Relaxed crystal structures

Y2AsI2 (P-3m1), relaxed in r2SCAN+rVV10:
{"group": "P-3m1", "cell": {"a": 4.154, "c": 10.568}, "sites": [["Y", "2d", "1/3", "2/3", 0.1452], ["As", "1a", 0, 0, 0], ["I", "2d", "1/3", "2/3", 0.6644]]}

Y2TeI (R-3m), relaxed in r2SCAN+rVV10:
{"group": "R-3m", "cell": {"a": 4.167, "c": 24.166}, "sites": [["Y", "6c", 0, 0, 0.2631], ["Te", "3a", 0, 0, 0], ["I", "3b", 0, 0, 0.5]]}

Y2TeI2 (P-3m1), relaxed in r2SCAN+rVV10:
{"group": "P-3m1", "cell": {"a": 4.315, "c": 10.574}, "sites": [["Y", "2d", "1/3", "2/3", 0.1556], ["Te", "1a", 0, 0, 0], ["I", "2d", "1/3", "2/3", 0.662]]}

YRu2As2 (I4/mmm), relaxed in r2SCAN+rVV10:
{"group": "I4/mmm", "cell": {"a": 4.149, "c": 10.041}, "sites": [["Y", "2a", 0, 0, 0], ["Ru", "4d", 0, 0.5, 0.25], ["As", "4e", 0, 0, 0.3725]]}

YSnAs2 (R-3m), relaxed in r2SCAN+rVV10:
{"group": "R-3m", "cell": {"a": 4.045, "c": 20.633}, "sites": [["Y", "3a", 0, 0, 0], ["Sn", "3b", 0, 0, 0.5], ["As", "6c", 0, 0, 0.2499]]}

YSnAs2 (P4/mmm), relaxed in r2SCAN+rVV10:
{"group": "P4/mmm", "cell": {"a": 4.066, "c": 5.901}, "sites": [["Y", "1a", 0, 0, 0], ["Sn", "1d", 0.5, 0.5, 0.5], ["As", "1c", 0.5, 0.5, 0], ["As", "1b", 0, 0, 0.5]]}

Sn4As3I (Pm-3m), relaxed in r2SCAN+rVV10:
{"group": "Pm-3m", "cell": {"a": 5.966}, "sites": [["I", "1a", 0, 0, 0], ["As", "3c", 0, 0.5, 0.5], ["Sn", "3d", 0.5, 0, 0], ["Sn", "1b", 0.5, 0.5, 0.5]]}

Sn4As3I (R-3m), relaxed in r2SCAN+rVV10:
{"group": "R-3m", "cell": {"a": 4.105, "c": 43.871}, "sites": [["I", "3a", 0, 0, 0], ["As", "3b", 0, 0, 0.5], ["As", "6c", 0, 0, 0.2445], ["Sn", "6c", 0, 0, 0.1298], ["Sn", "6c", 0, 0, 0.3884]]}

La6YI (P-6m2), relaxed in r2SCAN+rVV10:
{"group": "P-6m2", "cell": {"a": 3.833, "c": 23.039}, "sites": [["I", "1a", 0, 0, 0], ["La", "2h", "1/3", "2/3", 0.1113], ["La", "2i", "2/3", "1/3", 0.2409], ["La", "2g", 0, 0, 0.3711], ["Y", "1d", "1/3", "2/3", 0.5]]}

YZr2As3 (P-3m1), relaxed in r2SCAN+rVV10:
{"group": "P-3m1", "cell": {"a": 3.934, "c": 9.574}, "sites": [["Y", "1a", 0, 0, 0], ["Zr", "2d", "1/3", "2/3", 0.6545], ["As", "2d", "1/3", "2/3", 0.1799], ["As", "1b", 0, 0, 0.5]]}
